Relaxed structures from a DFT study of As on C's site next to interstitial H in C (Fd-3m)

They can include metastable forms and reference structures, such as a clean host or a free molecule. Learned potentials proposed many of the starting structures, and made any amorphous part.

A periodic cell (AsC511H, charge +1, net moment 1 μB), relaxed in r2SCAN:
513
Lattice="0 0 14.239 0 -14.239 0 14.239 0 0" pbc="T T T"
C 1.779 -1.782 0
C 4.423 -6.291 0.832
C 2.608 -4.492 0.829
C 0.886 -13.349 0.887
C 4.449 -13.345 0.887
C 8.014 -13.343 0.888
C 11.57 -13.35 0.888
C 2.665 -11.574 0.885
C 6.23 -11.571 0.886
C 9.791 -11.571 0.887
C 13.344 -11.574 0.887
C 0.879 -9.802 0.883
C 4.446 -9.803 0.88
C 8.013 -9.798 0.883
C 11.566 -9.794 0.886
C 2.652 -8.04 0.872
C 6.228 -8.046 0.855
C 9.793 -8.014 0.883
C 13.337 -8.02 0.883
C 0.861 -6.247 0.873
C 8.035 -6.231 0.859
C 11.567 -6.232 0.885
C 13.344 -4.452 0.885
C 6.226 -4.439 0.891
C 9.795 -4.448 0.885
C 0.889 -2.674 0.887
C 8.017 -2.66 0.891
C 11.571 -2.668 0.888
C 4.455 -2.63 0.871
C 2.667 -0.881 0.887
C 6.237 -0.873 0.887
C 9.794 -0.885 0.889
C 13.349 -0.891 0.888
C 3.335 -5.587 1.556
C 5.337 -7.177 1.726
C 7.159 -5.345 1.736
C 1.775 -14.234 1.778
C 5.343 -14.226 1.779
C 8.911 -14.225 1.78
C 3.557 -12.459 1.778
C 7.123 -12.455 1.778
C 10.682 -12.458 1.778
C 14.235 -12.461 1.778
C 1.772 -10.688 1.775
C 5.338 -10.685 1.775
C 8.903 -10.683 1.777
C 12.453 -10.685 1.777
C 3.549 -8.919 1.769
C 7.123 -8.916 1.77
C 10.68 -8.904 1.776
C 14.219 -8.918 1.774
C 1.728 -7.171 1.767
C 8.911 -7.124 1.772
C 12.454 -7.124 1.775
C 10.682 -5.339 1.777
C 14.229 -5.346 1.773
C 1.776 -3.573 1.778
C 8.909 -3.553 1.778
C 12.459 -3.56 1.777
C 5.393 -3.431 1.765
C -0.001 -1.78 1.779
C 3.557 -1.756 1.777
C 10.684 -1.776 1.778
C 7.152 -1.74 1.783
C 12.46 0 1.778
H 3.891 -4.711 2.112
C 6.341 -6.352 2.529
C 2.611 -6.291 2.643
C 2.667 -13.345 2.67
C 6.234 -13.34 2.671
C 9.797 -13.341 2.669
C 13.346 -13.348 2.669
C 0.884 -11.574 2.668
C 4.448 -11.571 2.668
C 8.013 -11.568 2.668
C 11.569 -11.571 2.668
C 2.659 -9.803 2.666
C 6.23 -9.798 2.665
C 9.796 -9.797 2.667
C 13.338 -9.8 2.666
C 0.858 -8.04 2.663
C 4.442 -8.035 2.662
C 8.034 -8.036 2.663
C 11.567 -8.013 2.667
C 9.795 -6.23 2.667
C 13.343 -6.234 2.666
C 0.884 -4.454 2.664
C 8.028 -4.443 2.672
C 11.571 -4.449 2.668
C 4.514 -4.059 2.734
C 9.799 -2.662 2.671
C 13.349 -2.67 2.668
C 2.65 -2.63 2.675
C 6.281 -2.595 2.675
C 0.881 -0.879 2.67
C 4.453 -0.869 2.673
C 8.032 -0.863 2.672
C 11.573 -0.887 2.669
C 7.154 -7.158 3.545
C 1.776 -5.342 3.544
C 3.559 -14.226 3.564
C 7.131 -14.221 3.564
C 10.687 -14.231 3.561
C 14.234 -14.234 3.559
C 1.776 -12.459 3.56
C 5.34 -12.454 3.561
C 8.905 -12.453 3.56
C 12.458 -12.459 3.559
C 3.554 -10.685 3.558
C 7.121 -10.681 3.559
C 10.682 -10.682 3.559
C 14.229 -10.688 3.559
C 1.755 -8.925 3.557
C 5.336 -8.913 3.556
C 8.912 -8.912 3.557
C 12.455 -8.903 3.558
C 3.505 -7.176 3.558
C 10.681 -7.121 3.558
C 14.229 -7.127 3.555
As 5.354 -5.326 3.574
C 8.911 -5.336 3.56
C 12.458 -5.34 3.558
C 10.686 -3.556 3.56
C 14.237 -3.56 3.558
C 7.177 -3.502 3.577
C 3.544 -3.431 3.613
C 1.764 -1.758 3.56
C 8.924 -1.756 3.564
C 12.461 -1.778 3.56
C 5.356 -1.735 3.576
C 13.344 -11.572 4.45
C 0.876 -9.803 4.45
C 8.012 -9.792 4.449
C 11.568 -9.791 4.449
C 2.635 -8.046 4.449
C 6.225 -8.023 4.446
C 9.793 -8.012 4.449
C 13.343 -8.013 4.449
C 0.885 -6.233 4.446
C 11.57 -6.23 4.449
C 2.67 -4.439 4.447
C 13.348 -4.449 4.448
C 0.886 -2.664 4.449
C 0.886 -13.346 4.451
C 4.45 -13.34 4.454
C 8.017 -13.338 4.454
C 11.572 -13.345 4.45
C 2.665 -11.571 4.451
C 6.231 -11.567 4.451
C 9.792 -11.567 4.45
C 4.444 -9.798 4.45
C 8.024 -6.225 4.451
C 9.799 -4.444 4.454
C 11.574 -2.666 4.451
C 4.455 -2.595 4.502
C 8.049 -2.632 4.46
C 2.667 -0.873 4.457
C 6.242 -0.861 4.462
C 9.804 -0.876 4.453
C 13.349 -0.887 4.45
C 4.309 -6.352 4.561
C 6.376 -4.317 4.596
C 1.776 -14.231 5.344
C 8.907 -14.229 5.344
C 12.461 -14.236 5.341
C 3.558 -12.455 5.343
C 7.123 -12.452 5.344
C 10.681 -12.456 5.341
C 14.235 -12.459 5.341
C 1.773 -10.685 5.341
C 5.338 -10.681 5.342
C 8.901 -10.678 5.341
C 12.457 -10.68 5.34
C 3.549 -8.916 5.344
C 7.12 -8.903 5.34
C 10.68 -8.9 5.34
C 14.231 -8.905 5.339
C 1.764 -7.127 5.342
C 8.905 -7.12 5.341
C 12.457 -7.121 5.339
C 10.684 -5.338 5.342
C 14.237 -5.34 5.338
C 1.777 -3.553 5.341
C 12.461 -3.558 5.34
C 10.688 -1.773 5.343
C 14.237 -1.777 5.341
C 5.344 -14.221 5.351
C 5.325 -7.158 5.375
C 3.516 -5.345 5.38
C 7.175 -5.319 5.396
C 5.357 -3.502 5.398
C 8.921 -3.548 5.352
C 7.132 -1.756 5.353
C 3.562 -1.74 5.372
C 2.667 -13.343 6.235
C 6.233 -13.338 6.237
C 9.793 -13.343 6.233
C 13.348 -13.348 6.231
C 0.885 -11.571 6.231
C 4.448 -11.568 6.233
C 8.012 -11.566 6.232
C 11.569 -11.568 6.23
C 2.663 -9.798 6.233
C 6.228 -9.792 6.232
C 9.789 -9.788 6.23
C 13.344 -9.792 6.23
C 0.88 -8.014 6.231
C 8.009 -8.008 6.229
C 11.569 -8.01 6.23
C 6.231 -6.225 6.245
C 9.796 -6.228 6.234
C 13.347 -6.23 6.229
C 0.886 -4.448 6.231
C 4.451 -4.443 6.248
C 11.573 -4.448 6.231
C 2.671 -2.66 6.237
C 9.802 -2.661 6.238
C 13.349 -2.667 6.231
C 0.889 -0.887 6.231
C 8.019 -0.876 6.239
C 11.574 -0.886 6.232
C 4.443 -8.035 6.254
C 2.639 -6.231 6.256
C 8.048 -4.442 6.269
C 6.24 -2.632 6.27
C 4.451 -0.863 6.252
C -0.001 -14.238 7.121
C 3.559 -14.225 7.132
C 7.124 -14.229 7.128
C 10.682 -14.235 7.122
C 1.776 -12.458 7.122
C 5.34 -12.453 7.125
C 8.902 -12.455 7.122
C 12.458 -12.458 7.12
C 3.556 -10.683 7.123
C 7.12 -10.678 7.122
C 10.679 -10.678 7.12
C 14.235 -10.681 7.119
C 1.774 -8.903 7.12
C 5.336 -8.912 7.132
C 8.899 -8.898 7.12
C 12.456 -8.901 7.119
C 3.551 -7.124 7.131
C 7.121 -7.12 7.125
C 10.681 -7.12 7.12
C 14.232 -7.121 7.121
C 1.763 -5.34 7.133
C 5.34 -5.336 7.132
C 8.919 -5.335 7.14
C 12.459 -5.339 7.12
C 3.557 -3.553 7.129
C 10.687 -3.556 7.125
C 14.237 -3.557 7.12
C 7.131 -3.548 7.142
C 1.778 -1.775 7.124
C 5.344 -1.756 7.144
C 8.906 -1.773 7.127
C 12.461 -1.777 7.122
C 0.888 -13.349 8.011
C 4.449 -13.341 8.018
C 8.012 -13.343 8.014
C 11.57 -13.347 8.011
C 2.666 -11.571 8.012
C 6.23 -11.567 8.013
C 9.79 -11.567 8.01
C 13.347 -11.57 8.009
C 0.885 -9.792 8.009
C 4.447 -9.797 8.016
C 8.009 -9.788 8.01
C 11.567 -9.79 8.009
C 2.663 -8.014 8.014
C 6.228 -8.012 8.014
C 9.789 -8.009 8.009
C 13.344 -8.011 8.009
C 0.879 -6.23 8.015
C 4.446 -6.23 8.016
C 8.013 -6.228 8.016
C 11.569 -6.229 8.01
C 2.665 -4.448 8.015
C 6.233 -4.444 8.02
C 9.801 -4.447 8.021
C 13.347 -4.449 8.01
C 0.888 -2.668 8.011
C 4.451 -2.662 8.02
C 8.017 -2.661 8.023
C 11.573 -2.667 8.013
C 2.669 -0.885 8.015
C 6.233 -0.876 8.024
C 9.793 -0.885 8.014
C 13.349 -0.888 8.011
C 5.34 -14.231 8.908
C 8.902 -14.235 8.903
C 3.558 -12.458 8.903
C 7.12 -12.456 8.902
C 10.679 -12.458 8.9
C 14.237 -12.46 8.899
C 1.776 -10.682 8.898
C 5.338 -10.682 8.903
C 8.899 -10.678 8.899
C 12.457 -10.68 8.898
C 3.556 -8.904 8.901
C 7.119 -8.9 8.9
C 10.678 -8.9 8.898
C 14.234 -8.902 8.897
C 1.773 -7.122 8.9
C 5.338 -7.121 8.902
C 8.9 -7.12 8.901
C 12.456 -7.121 8.898
C 3.556 -5.339 8.902
C 7.121 -5.338 8.905
C 10.683 -5.338 8.904
C 14.232 -5.34 8.901
C 1.777 -3.558 8.902
C 5.34 -3.556 8.906
C 8.905 -3.556 8.907
C 12.459 -3.558 8.9
C -0.001 -1.779 8.9
C 3.558 -1.776 8.905
C 7.123 -1.773 8.909
C 10.682 -1.777 8.902
C 1.778 0.001 8.902
C 12.459 0.001 8.9
C 2.668 -13.35 9.79
C 6.23 -13.345 9.793
C 9.79 -13.347 9.79
C 13.348 -13.35 9.789
C 0.887 -11.572 9.788
C 4.448 -11.571 9.789
C 8.01 -11.568 9.789
C 11.568 -11.57 9.788
C 2.665 -9.794 9.787
C 6.229 -9.791 9.788
C 9.788 -9.79 9.788
C 13.345 -9.792 9.787
C 0.884 -8.014 9.786
C 4.447 -8.013 9.788
C 8.009 -8.01 9.789
C 11.566 -8.011 9.787
C 2.665 -6.232 9.788
C 6.229 -6.23 9.79
C 9.789 -6.229 9.79
C 13.343 -6.231 9.787
C 0.886 -4.45 9.788
C 4.448 -4.449 9.791
C 8.011 -4.448 9.793
C 11.569 -4.449 9.79
C 2.667 -2.668 9.791
C 6.231 -2.666 9.794
C 9.792 -2.667 9.793
C 13.348 -2.669 9.789
C 0.888 -0.89 9.79
C 4.449 -0.887 9.793
C 8.012 -0.886 9.794
C 11.57 -0.889 9.79
C 7.121 -14.236 10.681
C 1.777 -12.462 10.678
C 5.339 -12.459 10.678
C 8.9 -12.458 10.679
C 12.457 -12.46 10.678
C 3.557 -10.685 10.674
C 7.119 -10.68 10.677
C 10.678 -10.68 10.677
C 14.235 -10.683 10.676
C 1.774 -8.906 10.673
C 5.337 -8.903 10.675
C 8.899 -8.901 10.677
C 12.455 -8.902 10.676
C 3.555 -7.124 10.674
C 7.119 -7.121 10.678
C 10.677 -7.121 10.676
C 14.232 -7.124 10.673
C 1.774 -5.342 10.675
C 5.338 -5.34 10.679
C 8.899 -5.339 10.68
C 12.454 -5.34 10.675
C 3.557 -3.56 10.679
C 7.12 -3.558 10.682
C 10.68 -3.558 10.68
C 14.235 -3.56 10.677
C 1.777 -1.78 10.679
C 5.339 -1.778 10.682
C 8.901 -1.777 10.682
C 12.459 -1.78 10.679
C 3.558 0 10.68
C 10.68 0.001 10.68
C 14.237 -0.001 10.679
C 0.887 -13.352 11.568
C 4.449 -13.348 11.566
C 8.01 -13.348 11.569
C 11.569 -13.35 11.568
C 2.666 -11.574 11.565
C 6.229 -11.572 11.565
C 9.789 -11.57 11.567
C 13.346 -11.572 11.567
C 0.885 -9.795 11.564
C 4.446 -9.8 11.558
C 8.009 -9.792 11.565
C 11.566 -9.792 11.566
C 2.663 -8.02 11.557
C 6.229 -8.013 11.564
C 9.788 -8.011 11.565
C 13.343 -8.013 11.564
C 0.88 -6.235 11.558
C 4.446 -6.234 11.563
C 8.008 -6.23 11.567
C 11.566 -6.231 11.564
C 2.664 -4.452 11.564
C 13.34 -4.452 11.561
C 6.228 -4.449 11.569
C 9.789 -4.449 11.568
C 0.887 -2.67 11.566
C 4.448 -2.67 11.569
C 8.01 -2.667 11.57
C 11.569 -2.669 11.569
C 2.667 -0.891 11.569
C 6.23 -0.887 11.569
C 9.79 -0.888 11.57
C 13.348 -0.891 11.568
C 5.338 -10.688 12.45
C 3.554 -8.918 12.44
C 1.768 -7.131 12.441
C 5.335 -7.127 12.45
C 3.552 -5.346 12.45
C 14.221 -5.344 12.442
C 5.339 -14.234 12.454
C 8.901 -14.238 12.458
C 3.557 -12.461 12.455
C 7.12 -12.459 12.456
C 10.679 -12.46 12.457
C 14.236 -12.463 12.456
C 1.774 -10.687 12.453
C 8.899 -10.681 12.456
C 12.456 -10.683 12.455
C 7.119 -8.905 12.452
C 10.677 -8.902 12.455
C 14.232 -8.906 12.452
C 8.9 -7.121 12.453
C 12.452 -7.124 12.452
C 7.117 -5.34 12.457
C 10.681 -5.34 12.453
C 1.772 -3.563 12.452
C 5.338 -3.56 12.458
C 8.9 -3.557 12.457
C 12.456 -3.56 12.456
C 3.558 -1.78 12.458
C 7.121 -1.777 12.458
C 10.68 -1.779 12.458
C 14.237 -1.781 12.458
C 1.778 -0.002 12.458
C 12.458 -0.001 12.458
C 13.347 -13.352 13.347
C 2.667 -13.349 13.346
C 6.23 -13.346 13.345
C 9.79 -13.349 13.347
C 0.885 -11.575 13.344
C 4.448 -11.574 13.343
C 8.011 -11.571 13.345
C 11.568 -11.572 13.346
C 2.663 -9.802 13.338
C 6.229 -9.803 13.335
C 9.789 -9.792 13.345
C 13.343 -9.795 13.344
C 0.88 -8.02 13.339
C 4.443 -8.04 13.318
C 8.011 -8.014 13.339
C 11.566 -8.014 13.343
C 2.652 -6.247 13.32
C 6.226 -6.233 13.344
C 9.795 -6.23 13.339
C 13.338 -6.235 13.339
C 0.862 -4.456 13.322
C 4.444 -4.454 13.344
C 11.568 -4.45 13.345
C 8.011 -4.448 13.345
C 2.666 -2.674 13.349
C 6.228 -2.664 13.345
C 9.791 -2.668 13.348
C 13.346 -2.67 13.346
C 0.888 -0.892 13.348
C 4.449 -0.879 13.34
C 8.011 -0.887 13.348
C 11.569 -0.89 13.348
C 3.558 -14.234 14.235
C 7.123 -14.231 14.236
C 1.776 -12.462 14.235
C 5.339 -12.459 14.235
C 8.902 -12.458 14.236
C 12.457 -12.462 14.236
C 3.554 -10.688 14.231
C 7.121 -10.685 14.232
C 10.678 -10.682 14.235
C 14.232 -10.687 14.234
C 1.767 -8.918 14.227
C 5.337 -8.925 14.215
C 8.9 -8.903 14.234
C 12.452 -8.906 14.233
C 3.547 -7.171 14.188
C 7.122 -7.127 14.223
C 10.68 -7.122 14.233
C 14.221 -7.132 14.227
C 1.728 -5.353 14.188
C 5.323 -5.342 14.236
C 8.912 -5.34 14.223
C 12.455 -5.342 14.233
C 3.557 -3.573 14.236
C 7.12 -3.553 14.237
C 10.681 -3.558 14.236
C 14.232 -3.563 14.232
C 5.339 -1.758 14.224
C 8.904 -1.775 14.237
C 12.459 -1.78 14.237
C -0.001 -0.002 14.237
C 10.681 0.001 14.237
